Relaxed structures from a DFT study of interstitial B at the coincidence interface of RhAl(110) with O-terminated α-quartz SiO2(0001)

They can include metastable forms and reference structures, such as a clean host or a free molecule. Learned potentials proposed many of the starting structures, and made any amorphous part.

A periodic cell (Al64BRh64), relaxed in r2SCAN:
129
Lattice="11.9142 0 0 0 11.9142 0 0 0 11.9142" pbc="T T T"
Rh 5.964 -0.001 0.003
Rh 8.929 -0.001 0.003
Rh 5.963 2.983 0.003
Rh 8.928 2.983 0.003
Rh 2.981 5.966 0.003
Rh 5.959 5.962 0.011
Rh 8.933 5.962 0.01
Rh 11.911 5.966 0.003
Rh 2.981 8.931 0.003
Rh 5.96 8.935 0.01
Rh 8.933 8.935 0.011
Rh 11.911 8.931 0.003
Al 1.489 1.491 1.046
Al 4.475 1.491 1.473
Al 7.446 1.491 1.498
Al 10.417 1.491 1.473
Al 1.489 4.476 1.473
Al 4.47 4.471 1.493
Al 7.446 4.466 1.499
Al 10.422 4.472 1.492
Al 1.489 7.448 1.498
Al 4.465 7.448 1.499
Al 7.446 7.448 1.501
Al 10.428 7.448 1.499
Al 1.489 10.42 1.473
Al 4.47 10.425 1.493
Al 7.446 10.43 1.5
Al 10.422 10.425 1.493
Rh 0.002 0.005 2.985
Rh 2.977 0.004 2.985
Rh 5.952 0.002 2.985
Rh 8.94 0.002 2.985
B 1.489 1.491 2.985
Rh 0.001 2.978 2.984
Rh 2.976 2.977 2.985
Rh 5.952 2.98 2.985
Rh 8.941 2.98 2.985
Rh 0 5.954 2.985
Rh 2.977 5.954 2.985
Rh 5.957 5.959 2.985
Rh 8.936 5.959 2.985
Rh 0.001 8.943 2.985
Rh 2.978 8.942 2.985
Rh 5.957 8.937 2.985
Rh 8.936 8.937 2.985
Al 4.475 1.491 4.497
Al 7.446 1.491 4.471
Al 10.417 1.491 4.497
Al 1.489 4.476 4.497
Al 4.47 4.472 4.477
Al 7.446 4.466 4.47
Al 10.423 4.471 4.477
Al 1.489 7.448 4.472
Al 4.465 7.448 4.471
Al 7.446 7.448 4.468
Al 10.428 7.448 4.471
Al 1.489 10.42 4.497
Al 4.47 10.424 4.477
Al 7.446 10.43 4.47
Al 10.423 10.425 4.477
Al 1.489 1.491 4.924
Rh 5.964 -0.001 5.966
Rh 8.929 -0.001 5.967
Rh 3.015 3.017 6.013
Rh 5.964 2.983 5.967
Rh 8.929 2.983 5.967
Rh 11.878 3.016 6.013
Rh 2.981 5.965 5.967
Rh 5.959 5.961 5.959
Rh 8.933 5.961 5.959
Rh 11.911 5.966 5.966
Rh 2.981 8.93 5.966
Rh 5.96 8.935 5.959
Rh 8.933 8.935 5.959
Rh 11.911 8.931 5.967
Rh 3.015 11.879 6.013
Rh 11.878 11.88 6.013
Al 7.446 4.474 7.45
Al 4.472 7.448 7.45
Al 7.446 7.448 7.444
Al 10.42 7.448 7.45
Al 7.446 10.422 7.45
Al 1.489 1.491 7.536
Al 4.483 1.491 7.466
Al 7.446 1.491 7.451
Al 10.41 1.491 7.467
Al 1.489 4.484 7.467
Al 4.489 4.491 7.466
Al 10.403 4.491 7.466
Al 1.489 7.448 7.451
Al 1.489 10.412 7.466
Al 4.489 10.406 7.466
Al 10.404 10.406 7.466
Rh 2.993 2.995 8.942
Rh 5.965 2.983 8.942
Rh 8.927 2.984 8.942
Rh 11.9 2.995 8.942
Rh 2.982 5.967 8.942
Rh 5.964 5.966 8.942
Rh 8.928 5.966 8.942
Rh 11.911 5.967 8.942
Rh 2.982 8.929 8.942
Rh 5.964 8.93 8.942
Rh 8.928 8.93 8.942
Rh 11.911 8.929 8.942
Rh 2.993 11.902 8.942
Rh 5.965 11.913 8.942
Rh 8.927 11.913 8.942
Rh 11.899 11.902 8.942
Al 1.489 1.491 10.348
Al 4.482 1.491 10.417
Al 7.446 1.491 10.433
Al 10.41 1.491 10.417
Al 1.489 4.484 10.417
Al 4.489 4.491 10.418
Al 7.446 4.474 10.434
Al 10.403 4.491 10.418
Al 1.489 7.448 10.433
Al 4.472 7.448 10.434
Al 7.446 7.448 10.44
Al 10.42 7.448 10.434
Al 1.489 10.412 10.417
Al 4.489 10.406 10.418
Al 7.446 10.422 10.434
Al 10.404 10.406 10.418
Rh 3.015 3.017 11.871
Rh 11.878 3.017 11.871
Rh 3.015 11.88 11.87
Rh 11.878 11.88 11.871

A periodic cell (Al64BRh64), relaxed in r2SCAN:
129
Lattice="11.9142 0 0 0 11.9142 0 0 0 11.9142" pbc="T T T"
Al 1.491 1.461 1.485
Al 4.437 1.531 1.521
Al 7.485 1.531 1.521
Al 10.431 1.461 1.484
Al 1.483 4.439 1.49
Al 4.467 4.439 1.491
Al 7.456 4.439 1.491
Al 10.44 4.439 1.49
Al 4.436 7.348 1.522
Al 7.487 7.347 1.522
Al 1.491 7.418 1.485
Al 10.432 7.418 1.484
Al 1.501 10.396 1.473
Al 10.421 10.396 1.473
Al 4.404 10.397 1.554
Al 7.518 10.396 1.554
Rh 0.004 2.948 2.978
Rh 2.969 2.96 2.989
Rh 5.961 2.967 2.995
Rh 8.953 2.96 2.989
Rh 0.004 5.931 2.978
Rh 2.969 5.918 2.989
Rh 5.961 5.911 2.995
Rh 8.954 5.918 2.989
Rh 0.004 8.91 2.971
Rh 2.972 8.897 2.986
Rh 5.961 8.882 2.957
Rh 8.951 8.897 2.987
Rh 0.004 11.883 2.972
Rh 2.971 11.895 2.987
Rh 5.961 11.91 2.956
Rh 8.95 11.896 2.986
Al 1.488 1.458 4.469
Al 4.474 1.461 4.467
Al 7.449 1.461 4.467
Al 10.434 1.458 4.469
Al 1.484 4.439 4.474
Al 4.468 4.439 4.476
Al 7.455 4.439 4.476
Al 10.438 4.439 4.474
Al 1.488 7.421 4.469
Al 4.474 7.418 4.468
Al 7.449 7.418 4.468
Al 10.434 7.421 4.47
Al 1.492 10.396 4.466
Al 4.486 10.396 4.457
Al 7.437 10.396 4.457
Al 10.43 10.396 4.466
Rh 0.004 2.947 5.954
Rh 2.98 2.948 5.954
Rh 5.961 2.947 5.954
Rh 8.943 2.948 5.954
Rh 0.004 5.932 5.954
Rh 2.98 5.931 5.954
Rh 5.961 5.931 5.954
Rh 8.943 5.931 5.954
Rh 0.004 8.91 5.954
Rh 2.986 8.91 5.954
Rh 5.961 8.908 5.954
Rh 8.937 8.91 5.954
Rh 0.004 11.883 5.954
Rh 2.986 11.883 5.954
Rh 5.961 11.885 5.953
Rh 8.937 11.883 5.954
Al 1.488 1.458 7.438
Al 4.474 1.461 7.44
Al 7.449 1.461 7.44
Al 10.434 1.458 7.438
Al 1.484 4.439 7.434
Al 4.468 4.439 7.432
Al 7.455 4.439 7.432
Al 10.438 4.439 7.434
Al 1.488 7.421 7.438
Al 4.474 7.418 7.44
Al 7.449 7.418 7.44
Al 10.434 7.421 7.438
Al 1.492 10.396 7.442
Al 4.486 10.397 7.45
Al 10.43 10.396 7.442
Al 7.437 10.396 7.45
Rh 0.004 2.948 8.93
Rh 2.969 2.96 8.918
Rh 5.961 2.967 8.913
Rh 8.953 2.96 8.918
Rh 0.004 5.931 8.93
Rh 2.969 5.919 8.919
Rh 5.961 5.912 8.913
Rh 8.953 5.918 8.919
Rh 0.004 8.91 8.936
Rh 2.972 8.897 8.921
Rh 8.951 8.898 8.921
Rh 0.004 11.883 8.936
Rh 2.971 11.895 8.921
Rh 8.951 11.895 8.921
Rh 5.961 8.883 8.951
Rh 5.961 11.911 8.951
Al 1.49 1.461 10.423
Al 4.436 1.531 10.386
Al 7.486 1.531 10.386
Al 10.431 1.461 10.423
Al 1.483 4.439 10.417
Al 4.466 4.439 10.416
Al 7.456 4.439 10.416
Al 10.44 4.439 10.417
Al 4.437 7.348 10.387
Al 7.486 7.348 10.386
Al 1.491 7.418 10.423
Al 10.432 7.418 10.423
Al 1.501 10.397 10.435
Al 4.404 10.397 10.353
Al 7.518 10.396 10.354
Al 10.421 10.396 10.435
Rh 5.96 0.314 11.909
Rh 0.004 2.947 11.911
Rh 2.963 2.967 11.911
Rh 5.961 3.034 11.911
Rh 8.959 2.967 11.911
Rh 5.961 5.845 11.911
Rh 0.004 5.931 11.911
Rh 2.963 5.912 11.911
Rh 8.96 5.912 11.911
Rh 5.962 8.565 11.912
Rh 0.005 8.908 11.911
Rh 3.002 8.883 11.911
Rh 8.922 8.882 11.911
B 5.961 10.396 11.911
Rh 0.004 11.885 11.911
Rh 3 11.91 11.911
Rh 8.921 11.91 11.911

A periodic cell (Al64BRh64), relaxed in r2SCAN:
129
Lattice="11.9142 0 0 0 11.9142 0 0 0 11.9142" pbc="T T T"
Rh 5.964 2.974 0.016
Rh 8.932 2.961 0.001
Rh 11.9 2.973 0.016
Rh 8.932 5.94 0.008
Rh 2.975 5.959 0.024
Rh 5.967 5.952 0.018
Rh 11.897 5.952 0.018
Rh 2.975 8.904 0.024
Rh 5.967 8.911 0.019
Rh 8.932 8.923 0.008
Rh 11.897 8.91 0.019
Rh 5.965 11.89 0.016
Rh 8.932 11.902 0.001
Rh 11.9 11.889 0.016
Al 1.5 1.474 1.487
Al 4.451 1.474 1.487
Al 7.444 1.474 1.495
Al 10.42 1.474 1.496
Al 7.448 4.45 1.499
Al 10.416 4.45 1.499
Al 1.487 4.453 1.497
Al 4.462 4.453 1.497
Al 1.482 7.431 1.505
Al 4.468 7.431 1.505
Al 7.452 7.431 1.503
Al 10.412 7.431 1.503
Al 1.488 10.41 1.497
Al 4.463 10.41 1.497
Al 7.448 10.413 1.499
Al 10.416 10.413 1.499
Rh 0 2.961 2.983
Rh 2.975 2.962 2.983
Rh 5.95 2.961 2.983
Rh 8.932 2.96 2.983
Rh 2.975 5.939 2.983
Rh 5.957 5.94 2.983
Rh 8.932 5.939 2.983
Rh 11.908 5.94 2.983
Rh 2.975 8.924 2.983
Rh 5.957 8.923 2.983
Rh 8.932 8.924 2.983
Rh 11.908 8.923 2.983
Rh 0 11.902 2.983
Rh 2.975 11.9 2.984
Rh 5.95 11.902 2.983
Rh 8.932 11.902 2.983
Al 1.5 1.474 4.48
Al 4.45 1.474 4.48
Al 7.444 1.474 4.471
Al 10.42 1.474 4.471
Al 7.448 4.45 4.468
Al 10.416 4.45 4.468
Al 1.488 4.453 4.47
Al 4.462 4.453 4.469
Al 1.482 7.431 4.461
Al 4.468 7.431 4.461
Al 7.452 7.431 4.463
Al 10.412 7.431 4.463
Al 1.488 10.41 4.47
Al 4.463 10.41 4.47
Al 7.448 10.413 4.468
Al 10.416 10.413 4.468
Rh 2.975 5.959 5.942
Rh 5.967 5.952 5.948
Rh 11.897 5.952 5.948
Rh 2.975 8.904 5.942
Rh 5.967 8.911 5.948
Rh 11.897 8.911 5.948
Rh 2.975 2.989 5.98
Rh 5.965 2.973 5.951
Rh 8.932 2.961 5.966
Rh 11.899 2.973 5.95
Rh 8.932 5.94 5.959
Rh 8.932 8.923 5.959
Rh 2.975 11.875 5.981
Rh 5.965 11.89 5.95
Rh 8.932 11.902 5.965
Rh 11.9 11.889 5.951
Al 1.418 1.475 7.383
Al 4.532 1.474 7.383
Al 1.45 4.524 7.415
Al 4.5 4.523 7.415
Al 1.48 7.432 7.446
Al 4.47 7.431 7.446
Al 7.453 7.431 7.447
Al 10.411 7.431 7.447
Al 1.451 10.34 7.416
Al 4.5 10.34 7.416
Al 7.435 1.474 7.464
Al 10.429 1.475 7.464
Al 7.445 4.453 7.452
Al 10.418 4.453 7.453
Al 7.445 10.41 7.452
Al 10.419 10.41 7.453
B 2.975 1.474 8.94
Rh 0.014 2.988 8.94
Rh 5.935 2.988 8.94
Rh 8.932 2.963 8.941
Rh 2.974 3.307 8.939
Rh 8.932 5.939 8.94
Rh 2.975 6.026 8.941
Rh 5.973 5.959 8.94
Rh 11.891 5.959 8.94
Rh 2.975 8.837 8.94
Rh 5.973 8.904 8.94
Rh 8.932 8.923 8.94
Rh 11.891 8.904 8.94
Rh 2.976 11.556 8.942
Rh 0.015 11.875 8.94
Rh 5.936 11.874 8.94
Rh 8.933 11.9 8.94
Al 7.435 1.474 10.416
Al 10.429 1.474 10.416
Al 7.445 4.453 10.428
Al 10.419 4.453 10.428
Al 1.48 7.432 10.435
Al 4.47 7.431 10.435
Al 7.454 7.431 10.434
Al 10.411 7.431 10.434
Al 7.446 10.41 10.428
Al 10.419 10.41 10.428
Al 1.418 1.475 10.498
Al 4.532 1.474 10.498
Al 1.45 4.523 10.465
Al 4.499 4.523 10.465
Al 1.45 10.34 10.465
Al 4.5 10.339 10.466
Rh 2.975 2.988 11.9
Rh 2.975 11.874 11.9

A periodic cell (Al61BO72Rh61Si30), relaxed in r2SCAN with the first 38 atoms held:
225
Lattice="0 8.4245 0 -14.8926 0 0 0.5693 0.2004 23.4122" pbc="T T T"
Al -10.177 3.389 0.026
Al -4.3 7.672 0.021
Rh -2.67 1.131 0.125
Al -13.15 7.569 0.123
Rh -14.691 1.071 0.217
Rh -8.863 1.084 0.192
Rh -11.723 1.167 0.22
Rh -5.828 1.233 0.186
Rh -11.788 5.259 0.218
Rh -14.634 5.407 0.199
Rh -8.808 5.444 0.193
Rh -5.75 5.397 0.224
Rh -2.781 5.425 0.198
Si -7.641 7.001 20.704
Si -2.621 7.114 20.727
Si -10.2 2.523 20.787
Si -0.187 2.791 20.788
Si -5.125 2.963 20.756
Si -12.622 6.789 20.821
O -1.437 8.027 21.31
O -3.936 3.695 21.536
O -11.61 2.44 21.59
O -14.025 6.661 21.62
O -8.972 6.839 21.62
O -6.437 7.47 21.654
O -1.427 2.673 21.831
O -6.325 2.757 21.832
O -9.073 2.814 21.922
O -14.063 3.468 21.922
O -3.625 6.866 21.979
O -11.574 7.216 22.04
Al -0.347 7.653 22.608
Al -12.498 3.417 22.828
Al -9.851 7.687 22.899
Al -3.614 3.521 23.243
Al -6.742 3.625 23.315
Al -0.682 3.595 23.274
Al -6.664 7.776 23.361
Al -1.3 1.23 2.143
Al -7.294 1.251 2.129
Al -4.267 1.26 2.08
Rh -2.784 3.33 2.107
Rh -14.712 3.357 2.13
Rh -5.775 3.363 2.147
Al -7.269 5.474 2.122
Al -4.273 5.457 2.148
Al -1.308 5.461 2.115
Rh -5.774 7.587 2.148
Al -10.247 1.241 2.17
Al -13.222 1.251 2.17
Rh -11.732 3.337 2.179
Rh -8.74 3.366 2.151
Al -13.217 5.44 2.193
Al -10.253 5.468 2.162
Rh -14.722 7.532 2.185
Rh -11.709 7.558 2.183
Rh -8.755 7.572 2.174
Rh -2.805 7.588 2.163
Rh -5.784 1.25 4.232
Rh -2.806 1.263 4.249
Al -13.232 3.346 4.216
Al -4.292 3.35 4.184
Al -1.31 3.349 4.183
Al -10.263 3.356 4.215
Al -7.266 3.359 4.207
Rh -2.802 5.447 4.237
Rh -5.786 5.476 4.243
Al -13.238 7.56 4.217
Al -10.248 7.566 4.231
Al -7.286 7.573 4.198
Al -4.286 7.574 4.196
Al -1.318 7.558 4.214
Rh -14.721 1.24 4.255
Rh -11.744 1.248 4.282
Rh -8.768 1.269 4.263
Rh -14.726 5.455 4.275
Rh -11.743 5.463 4.278
Rh -8.763 5.462 4.259
Al -4.314 1.247 6.344
Rh -14.729 3.344 6.309
Rh -11.756 3.358 6.336
Rh -8.783 3.365 6.322
Rh -5.797 3.358 6.291
Rh -2.819 3.356 6.306
Al -4.305 5.455 6.341
Rh -14.734 7.564 6.334
Rh -11.762 7.565 6.336
Rh -8.79 7.573 6.307
Rh -5.808 7.566 6.301
Rh -2.81 7.558 6.288
Al -13.242 1.238 6.381
Al -1.329 1.235 6.36
Al -10.27 1.253 6.385
Al -7.284 1.255 6.351
Al -13.246 5.458 6.387
Al -10.27 5.455 6.377
Al -7.293 5.457 6.351
Al -1.328 5.46 6.37
Al -4.303 7.558 8.344
Rh -8.788 1.247 8.421
Rh -5.816 1.229 8.392
Rh -2.835 1.204 8.394
Rh 0.162 1.216 8.437
Rh -11.76 1.255 8.436
Al -7.305 3.346 8.398
Al -4.338 3.34 8.395
Al -1.329 3.326 8.363
Al -13.263 3.35 8.436
Rh -5.819 5.446 8.402
Rh -8.781 5.469 8.42
Rh -2.838 5.481 8.402
Rh 0.151 5.461 8.425
Al -10.299 7.566 8.431
Al -7.357 7.576 8.371
Al -10.276 3.351 8.468
Rh -11.76 5.439 8.451
Al -13.268 7.552 8.464
Al -1.337 7.573 8.499
Rh -2.857 3.373 10.334
Rh 0.048 3.358 10.335
Rh -5.774 7.552 10.305
Rh -11.81 3.247 10.404
Rh -5.82 3.239 10.372
Rh -8.758 3.289 10.367
Rh -11.81 7.519 10.379
Rh -8.805 7.508 10.367
Rh 0.115 7.4 10.502
Rh -2.983 7.446 10.552
Al -13.367 1.215 10.743
Al -4.17 1.25 10.741
Rh -1.379 1.199 10.716
Al -10.294 1.262 10.69
Al -4.371 5.344 10.73
Al -10.229 5.44 10.74
Al -7.322 5.52 10.652
Al -13.26 5.389 10.77
Al -7.214 1.189 10.88
Al -1.416 5.35 10.851
B -4.66 7.406 11.91
O -9.822 0.28 12.119
O -12.653 4.466 12.198
O -7.19 4.541 12.171
O -13.34 1.447 12.475
O -10.368 5.621 12.487
O -7.532 1.39 12.617
Al -3.894 3.323 12.631
O -4.714 5.019 12.629
Al -1.621 7.475 12.591
O -4.006 1.495 12.661
O -1.436 5.632 12.726
O -0.024 7.851 13.099
O -4.977 7.602 13.213
Si -8.734 0.564 13.308
Si -11.484 4.797 13.298
Si -6.155 4.673 13.388
Si -13.875 0.527 13.661
Si -4.102 0.395 13.83
O -2.621 3.478 13.762
O -10.767 3.485 13.936
O -8.105 7.619 13.911
O -5.482 3.288 14.035
Si -1.574 4.636 14.019
O -2.658 8.019 14.188
O -12.636 8.165 14.354
O -9.503 1.283 14.542
O -0.188 3.972 14.501
O -12.191 5.565 14.534
O -6.808 5.466 14.623
O 0.238 1.366 14.813
O -4.68 1.075 15.141
Si -10.256 2.567 15.153
O -2.106 5.621 15.193
Si -7.676 6.744 15.179
Si -12.592 6.89 15.339
Si -5.284 2.541 15.497
Si -0.147 2.73 15.552
Si -2.607 7.063 15.618
O -9.009 6.351 16.011
O -14.047 6.719 16.042
O -11.54 2.185 16.064
O -6.725 2.396 16.135
O -1.602 2.561 16.242
O -9.195 3.295 16.153
O -4.1 7.014 16.158
O -6.68 7.52 16.194
O -4.195 3.286 16.414
O -11.509 7.146 16.498
O -1.557 7.729 16.609
O -13.958 3.089 16.685
Si -7.893 3.028 17.063
Si -10.037 6.968 17.105
Si -5.375 7.346 17.122
Si -12.464 2.833 17.216
Si -2.799 3.012 17.221
Si -0.123 7.248 17.213
O -7.385 4.436 17.646
O -9.567 8.431 17.589
O -11.886 4.245 17.736
O -5.123 0.32 17.883
O -2.412 4.399 17.947
O -14.431 8.558 17.933
O -5.51 6.135 18.171
O -3.008 1.826 18.292
O -8.119 2.018 18.294
O -0.354 6.049 18.264
O -10.119 6.021 18.42
O -12.507 1.83 18.483
Si -6.431 4.982 18.831
Si -8.847 0.696 18.854
Si -4.029 0.78 18.989
Si -11.082 4.863 18.993
Si -1.331 4.988 18.991
Si -13.514 0.744 19.106
O -5.527 3.787 19.413
O -0.421 3.773 19.546
O -3.269 7.865 19.451
O -7.812 8.079 19.5
O -10.2 3.735 19.713
O -12.645 7.985 19.755
O -9.898 1.139 20.006
O -7.328 5.568 20.024
O -12.142 5.444 20.086
O 0.447 1.425 20.235
O -2.09 5.678 20.216
O -4.722 1.473 20.251

A periodic cell (Al61BO72Rh61Si30), relaxed in r2SCAN with the first 38 atoms held:
225
Lattice="0 8.4245 0 -14.8926 0 0 0.5693 0.2004 23.4122" pbc="T T T"
Al -10.177 3.389 0.026
Al -4.3 7.672 0.021
Rh -2.67 1.131 0.125
Al -13.15 7.569 0.123
Rh -14.691 1.071 0.217
Rh -8.863 1.084 0.192
Rh -11.723 1.167 0.22
Rh -5.828 1.233 0.186
Rh -11.788 5.259 0.218
Rh -14.634 5.407 0.199
Rh -8.808 5.444 0.193
Rh -5.75 5.397 0.224
Rh -2.781 5.425 0.198
Si -7.641 7.001 20.704
Si -2.621 7.114 20.727
Si -10.2 2.523 20.787
Si -0.187 2.791 20.788
Si -5.125 2.963 20.756
Si -12.622 6.789 20.821
O -1.437 8.027 21.31
O -3.936 3.695 21.536
O -11.61 2.44 21.59
O -14.025 6.661 21.62
O -8.972 6.839 21.62
O -6.437 7.47 21.654
O -1.427 2.673 21.831
O -6.325 2.757 21.832
O -9.073 2.814 21.922
O -14.063 3.468 21.922
O -3.625 6.866 21.979
O -11.574 7.216 22.04
Al -0.347 7.653 22.608
Al -12.498 3.417 22.828
Al -9.851 7.687 22.899
Al -3.614 3.521 23.243
Al -6.742 3.625 23.315
Al -0.682 3.595 23.274
Al -6.664 7.776 23.361
Al -7.278 1.247 2.133
Al -1.293 1.225 2.14
Al -4.258 1.256 2.082
Rh -2.775 3.326 2.109
Rh -14.699 3.351 2.12
Al -7.253 5.47 2.124
Al -4.264 5.453 2.149
Al -1.303 5.455 2.112
Al -13.208 1.244 2.165
Al -10.229 1.235 2.17
Rh -11.712 3.332 2.176
Rh -8.719 3.362 2.153
Rh -5.759 3.358 2.154
Al -13.204 5.434 2.186
Al -10.234 5.462 2.161
Rh -14.712 7.526 2.179
Rh -11.683 7.551 2.17
Rh -8.731 7.567 2.179
Rh -5.758 7.585 2.157
Rh -2.796 7.583 2.159
Rh -14.702 1.229 4.24
Rh -2.788 1.254 4.248
Al -13.214 3.335 4.201
Al -10.23 3.344 4.21
Al -4.272 3.342 4.196
Al -1.29 3.34 4.179
Al -7.233 3.351 4.221
Rh -2.786 5.441 4.239
Al -13.207 7.552 4.191
Al -10.208 7.558 4.234
Al -7.254 7.566 4.21
Al -4.262 7.568 4.204
Al -1.314 7.55 4.21
Rh -11.714 1.234 4.267
Rh -5.759 1.247 4.252
Rh -8.734 1.26 4.27
Rh -14.712 5.445 4.253
Rh -11.714 5.456 4.262
Rh -8.727 5.451 4.263
Rh -5.757 5.468 4.257
Al -13.213 1.234 6.348
Rh -14.701 3.33 6.297
Rh -11.72 3.336 6.301
Rh -8.735 3.345 6.334
Rh -5.762 3.35 6.338
Rh -2.789 3.34 6.301
Al -13.232 5.437 6.327
Al -10.225 5.442 6.343
Rh -14.705 7.551 6.293
Rh -11.724 7.56 6.309
Rh -8.724 7.561 6.331
Rh -5.766 7.562 6.327
Rh -2.794 7.552 6.308
Al -10.224 1.239 6.375
Al -7.244 1.238 6.383
Al -4.28 1.237 6.363
Al -1.297 1.23 6.354
Al -4.27 5.448 6.367
Al -1.309 5.44 6.361
Al -7.228 5.453 6.36
Rh -11.746 5.431 8.345
Rh -14.676 1.219 8.423
Rh -11.734 1.225 8.402
Rh -5.763 1.225 8.448
Rh -2.782 1.209 8.39
Al -13.207 3.331 8.421
Al -10.249 3.317 8.433
Al -7.267 3.333 8.441
Al -4.271 3.338 8.432
Al -1.29 3.313 8.39
Rh -8.722 5.448 8.383
Rh -2.796 5.446 8.395
Rh 0.197 5.426 8.388
Al -13.26 7.536 8.384
Al -4.324 7.543 8.443
Al -10.231 7.557 8.385
Al -1.257 7.554 8.408
Rh -8.738 1.215 8.458
Rh -5.771 5.46 8.465
Al -7.224 7.564 8.493
Rh 0.163 3.385 10.35
Rh -2.743 7.455 10.348
Rh -11.749 3.237 10.411
Rh -8.784 3.308 10.385
Rh -5.748 3.27 10.399
Rh -2.799 3.4 10.378
Al -10.253 5.395 10.397
Rh 0.204 7.413 10.415
Rh -11.715 7.478 10.366
Rh -8.79 7.467 10.393
Rh -5.74 7.565 10.538
Al -10.321 1.184 10.665
Al -4.085 1.187 10.7
Rh -1.318 1.225 10.677
Al -7.288 5.478 10.665
Al -13.269 1.137 10.817
Al -7.236 1.225 10.83
Al -13.152 5.437 10.808
Al -1.309 5.379 10.829
Al -4.27 5.492 10.86
O -12.339 4.611 12.213
B -10.718 7.37 12.185
O -7.177 4.683 12.259
O -9.954 0.158 12.408
O -4.13 1.418 12.548
O -13.522 1.485 12.516
O -7.716 1.454 12.539
Al -4.036 3.254 12.65
Al -1.756 7.493 12.569
O -4.638 5.087 12.675
O -1.445 5.655 12.689
O -5.538 7.618 12.789
O -10.59 6.397 13.142
O -0.337 8.029 13.344
Si -6.099 4.837 13.429
Si -4.558 0.173 13.523
Si -8.741 0.662 13.468
Si -11.491 5.062 13.511
O -2.6 3.399 13.576
Si -14.019 0.577 13.736
Si -1.657 4.62 13.944
O -5.493 3.345 14.002
O -10.494 3.902 14.028
O -3.069 7.813 13.982
O -8.089 7.791 14.13
O -12.774 8.1 14.301
O -0.258 4.025 14.48
O -9.542 1.521 14.56
O -12.47 5.487 14.713
O -6.787 5.554 14.702
O -5.009 0.931 14.894
O 0.361 1.473 14.981
O -2.316 5.541 15.109
Si -10.264 2.808 15.203
Si -7.71 6.768 15.304
Si -5.394 2.419 15.392
Si -12.744 6.922 15.404
Si -2.831 7.01 15.466
Si -0.186 2.84 15.587
O -11.676 2.43 15.897
O -6.851 2.423 16.033
O -9.1 6.328 16.015
O -14.175 6.825 16.116
O -4.272 6.935 16.133
O -1.656 2.614 16.209
O -4.268 3.047 16.356
O -9.284 3.361 16.36
O -6.82 7.499 16.426
O -1.747 7.73 16.411
O -11.577 7.201 16.479
O -14.064 3.289 16.752
Si -7.892 3.043 17.106
Si -10.112 6.989 17.106
Si -12.568 2.885 17.173
Si -2.875 2.943 17.199
Si -5.423 7.337 17.201
Si -0.379 7.284 17.187
O -9.597 8.445 17.579
O -7.332 4.444 17.655
O -11.934 4.21 17.825
O -5.112 0.336 17.881
O -2.592 4.325 17.987
O 0.158 8.545 18.032
O -0.614 6.027 18.161
O -12.615 1.686 18.262
O -2.968 1.762 18.287
O -8.061 1.994 18.313
O -5.481 6.161 18.295
O -10.193 6.045 18.422
Si -8.847 0.691 18.844
Si -6.42 4.986 18.873
Si -13.616 0.692 19.045
Si -4.019 0.768 18.998
Si -11.095 4.856 19.028
Si -1.468 4.935 18.98
O -5.527 3.771 19.415
O -3.272 7.845 19.448
O -0.491 3.764 19.54
O -7.829 8.057 19.488
O -10.174 3.743 19.722
O -12.723 7.931 19.686
O -9.906 1.147 19.987
O -12.132 5.42 20.144
O -7.347 5.548 20.054
O -14.389 1.456 20.238
O -2.137 5.654 20.242
O -4.705 1.473 20.257
